Ta2Ir12AlGa (I4/mmm)

This crystal was derived from TaCo6Ga (P4/mmm; itself a constructed crystal) by replacing 50% of the Ga by Al in an ordered pattern, then replacing Co by Ir.

The geometry is from PBEsol (Quantum ESPRESSO, 50 Ry cutoff) under symmetry constraints. Single-point runs followed with MVS (VASP). Values from the machine-learned potential PET-OMat-S follow a separate relaxation.

Computing times, on virtual CPUs of a shared Intel Xeon server
Method | k-points | One run
PBEsol (Quantum ESPRESSO) | 7×7×7 | 3.9 min on 16 CPUs
r2SCAN (VASP) | 7×7×7 | not given
MVS (VASP) | 7×7×7 | not given
PET-OMat-S | n/a | under 1 s on 1 CPU
One run is the wall time to compute the 16-atom cell from scratch, at fixed geometry with those k-points, plus any analysis of its bands, orbitals and charges, which differs between methods.

MVS is the meta-GGA “made very simple”, a forerunner of SCAN. The density of states is a broadened average over interpolated bands, and can be 20% or more from the value at the Fermi level itself.

The crystal is tetragonal, I4/mmm (No. 139), with a = 5.474 Å, c = 15.294 Å. Its sites are Ir 4d (0, 1/2, 1/4), 4c (0, 1/2, 0), 16m (0.250, 0.250, 0.1246); Al 2a (0, 0, 0); Ga 2b (0, 0, 1/2); Ta 4e (0, 0, 0.2492).

Method | Formation energy (eV/atom) | Volume per atom (Å³) | Bulk modulus (GPa) | Density of states within 0.4 eV of E_F (states/eV per atom)
PBEsol | −0.470 | 14.32 | n/a | 0.73
PET-OMat-S | −0.482 | 14.81 | 288 | n/a
MVS | n/a | n/a | n/a | 0.56

It has no band gap in PBEsol, and the states at the Fermi level are mainly Ir d.

At 0 K, PET-OMat-S finds no imaginary vibration in a supercell of 64 atoms.